Relaxed structures: P-3m1 MgO2H2(0001) on R-3m B6O(0001)

3 cells of MgO2H2(0001) on 1 of B6O(0001), with [01-10] along [11-20]; the film is strained by −0.6% and −0.6% in the plane and +0.6% along its normal. The learned potential PET-MAD placed the film on the substrate, for up to three pairs of terminations. DFT then relaxed up to 6 Å on each side of the interface, with the rest of the substrate held and the rest of the film rigid, and the same atoms of each slab alone.

The interface (48 B, 24 H, 12 Mg and 32 O atoms), relaxed in r2SCAN+rVV10:
116
Lattice="5.3727 0 0 -2.6864 4.6529 0 0 0 48" pbc="T T F"
B 1.869 1.081 6.675
B 3.5 1.081 6.673
B 2.687 2.494 6.675
O 0.001 3.103 7.42
B -1.255 2.378 7.627
B 1.258 2.377 7.633
B 0 4.554 7.629
B 1.257 0.728 8.29
B 4.118 0.726 8.287
B 2.686 3.203 8.29
O 0 0.001 8.58
B 2.688 0.533 9.322
B 1.805 2.062 9.322
B 3.569 2.062 9.321
B -0.89 2.588 10.629
B 0.89 2.588 10.629
B 0 4.13 10.629
O 0 0 11.46
B 0 1.472 11.687
B -1.412 3.917 11.687
B 1.412 3.917 11.687
B 2.686 0.079 12.333
B 1.412 2.287 12.333
B 3.961 2.287 12.333
O 2.686 1.551 12.56
B 0 2.074 13.391
B -0.89 3.616 13.391
B 0.89 3.616 13.391
B 0 1.028 14.716
B -1.796 4.139 14.716
B 1.796 4.139 14.716
O 2.686 1.551 15.547
B 1.412 0.815 15.774
B 3.961 0.815 15.774
B 2.686 3.023 15.774
B 0 1.63 16.42
B -1.275 3.838 16.42
B 1.275 3.838 16.42
O 0 3.102 16.647
B 0.889 0.513 17.475
B 4.483 0.513 17.475
B 2.686 3.626 17.475
B 1.8 1.038 18.801
B 3.573 1.039 18.8
B 2.685 2.574 18.801
O -0.001 3.102 19.592
B -1.265 2.372 19.857
B 1.264 2.371 19.856
B 0 4.561 19.857
B 1.267 0.732 20.51
B 4.104 0.732 20.508
B 2.684 3.189 20.51
O 5.372 0 20.725
B 2.686 0.591 21.477
B 1.85 2.034 21.478
B 3.517 2.03 21.477
H 0.864 1.606 23.528
H -1.678 3.181 23.527
H 0.963 4.584 23.527
O 3.63 0.011 24.482
O 0.931 1.571 24.485
O -1.744 3.127 24.482
Mg 1.837 0.019 25.51
Mg -0.852 1.571 25.51
Mg 1.834 3.119 25.514
O 2.731 1.569 26.549
O 0.045 0.019 26.558
O 0.044 3.121 26.566
H 0.047 0.024 27.518
H 2.734 1.565 27.51
H 0.037 3.121 27.527
H 3.629 0.011 28.132
H 0.94 1.576 28.132
H -1.748 3.123 28.132
O 3.627 0.019 29.093
O 0.94 1.57 29.093
O -1.746 3.121 29.093
Mg 1.836 0.019 30.137
Mg -0.851 1.57 30.137
Mg 1.836 3.121 30.137
O 0.043 0.019 31.182
O 2.73 1.57 31.182
O 0.043 3.121 31.182
H 0.046 0.018 32.147
H 2.732 1.569 32.147
H 0.046 3.12 32.147
H 3.628 0.018 32.73
H 0.942 1.569 32.73
H -1.745 3.12 32.73
O 3.627 0.019 33.695
O 0.94 1.57 33.695
O -1.746 3.121 33.695
Mg 1.836 0.019 34.739
Mg -0.851 1.57 34.739
Mg 1.836 3.121 34.739
O 0.043 0.019 35.784
O 2.73 1.57 35.784
O 0.043 3.121 35.784
H 0.046 0.018 36.748
H 2.732 1.569 36.748
H 0.046 3.12 36.748
H 3.623 0.018 37.374
H 0.936 1.569 37.374
H -1.75 3.12 37.374
O 3.626 0.019 38.333
O 0.94 1.57 38.333
O -1.746 3.121 38.333
Mg 1.834 0.019 39.383
Mg -0.852 1.57 39.383
Mg 1.834 3.121 39.383
O 0.042 0.019 40.412
O 2.729 1.57 40.412
O 0.042 3.121 40.412
H 0.051 0.013 41.367
H 2.738 1.564 41.367
H 0.051 3.115 41.367

The strained slab of P-3m1 MgO2H2(0001) alone (24 H, 12 Mg and 24 O atoms), relaxed in r2SCAN+rVV10:
60
Lattice="5.3727 0 0 -2.6864 4.6529 0 0 0 32" pbc="T T F"
H 3.63 0.017 7.069
H 0.943 1.568 7.069
H -1.743 3.119 7.069
O 3.627 0.018 8.024
O 0.941 1.569 8.024
O -1.745 3.12 8.024
Mg 1.836 0.018 9.06
Mg -0.85 1.569 9.06
Mg 1.836 3.12 9.06
O 0.045 0.018 10.106
O 2.732 1.569 10.106
O 0.045 3.12 10.106
H 0.044 0.019 11.067
H 2.731 1.57 11.067
H 0.044 3.121 11.067
H 3.626 0.02 11.692
H 0.94 1.571 11.692
H -1.747 3.122 11.692
O 3.627 0.02 12.652
O 0.94 1.571 12.652
O -1.746 3.122 12.652
Mg 1.836 0.02 13.697
Mg -0.851 1.571 13.697
Mg 1.836 3.122 13.697
O 0.044 0.02 14.741
O 2.73 1.571 14.741
O 0.044 3.122 14.741
H 0.046 0.019 15.706
H 2.732 1.57 15.706
H 0.046 3.121 15.706
H 3.628 0.019 16.29
H 0.942 1.57 16.29
H -1.745 3.121 16.29
O 3.627 0.02 17.254
O 0.94 1.571 17.254
O -1.746 3.122 17.254
Mg 1.836 0.02 18.299
Mg -0.851 1.571 18.299
Mg 1.836 3.122 18.299
O 0.044 0.02 19.343
O 2.73 1.571 19.343
O 0.044 3.122 19.343
H 0.046 0.019 20.308
H 2.732 1.57 20.308
H 0.046 3.121 20.308
H 3.623 0.019 20.933
H 0.936 1.57 20.933
H -1.75 3.121 20.933
O 3.626 0.02 21.892
O 0.94 1.571 21.892
O -1.746 3.122 21.892
Mg 1.834 0.02 22.942
Mg -0.852 1.571 22.942
Mg 1.834 3.122 22.942
O 0.043 0.02 23.971
O 2.729 1.571 23.971
O 0.042 3.122 23.971
H 0.051 0.014 24.926
H 2.738 1.565 24.926
H 0.051 3.116 24.926
